Relaxed point defects in K3Sc3PoSe5 (Cm)

Each is one defect in a periodic cell, named by the atoms that it adds and removes. Nearby atoms may have rearranged, and its site needn't be the most stable one. Unless it was free, the lattice is the bulk crystal's, which may come from another functional.

One Se vacancy (K15Po5Sc15Se24), relaxed in r2SCAN:
59
Lattice="9.3989 0 -7.7049 0 12.1996 0 8.2162 -18.2994 7.6948" pbc="T T T"
Se 10.578 -2.034 -6.228
Se 10.59 2.039 -6.234
Po 10.625 6.063 -5.988
K 11.6 -0.008 -3.769
K 8.3 2.152 -3.761
K 4.775 3.935 -3.75
K 8.083 6.106 -3.782
K 4.788 8.269 -3.754
K 11.808 -3.944 -3.745
K 8.297 -2.157 -3.742
K 11.836 3.909 -3.745
Se 12.919 -10.222 -1.472
Se 12.93 -6.105 -1.467
Se 9.374 -4.117 -1.466
Se 5.856 -1.975 -1.468
Se 12.903 -1.99 -1.469
Se 2.355 -0.011 -1.491
Se 9.421 -0.001 -1.472
Se 5.846 2.002 -1.453
Se 2.356 4.118 -1.453
Se 9.409 4.106 -1.497
Se 5.895 6.082 -1.452
Se 2.332 8.118 -1.49
Sc 3.426 2.07 -0.104
Sc 7.068 3.97 -0.107
Sc 3.595 6.178 -0.11
Sc 17.563 -14.331 -0.029
Sc 14.202 -12.207 -0.023
Sc 10.528 -10.085 -0.021
Sc 17.578 -10.082 -0.021
Sc 14.044 -8.23 -0.022
Sc 10.658 -6.106 -0.019
Sc 6.986 -3.966 -0.02
Sc 14.031 -3.979 -0.025
Sc 3.473 -2.096 -0.013
Sc 10.51 -2.128 -0.02
Sc 0.091 -0.004 -0.02
Sc 7.153 0.002 -0.026
Se 15.27 -14.242 1.469
Se 8.211 -10.151 1.463
Se 15.279 -10.169 1.472
Se 11.741 -8.139 1.471
Se 4.691 -4.066 1.469
Se 11.733 -4.069 1.474
Se 8.216 -2.032 1.475
Po 11.746 -12.202 1.71
Po 8.161 -6.12 1.711
Po 15.264 -6.102 1.705
Po 4.705 0.066 1.717
K 9.243 -12.204 3.926
K 9.457 -8.257 3.928
K 12.769 -6.099 3.924
K 9.45 -3.935 3.934
K 5.926 -2.148 3.945
K 5.978 -10.044 3.978
K 5.699 -6.079 3.954
Se 7.076 -12.202 6.235
Se 7.029 -8.089 6.232
Se 7.026 -4.114 6.225
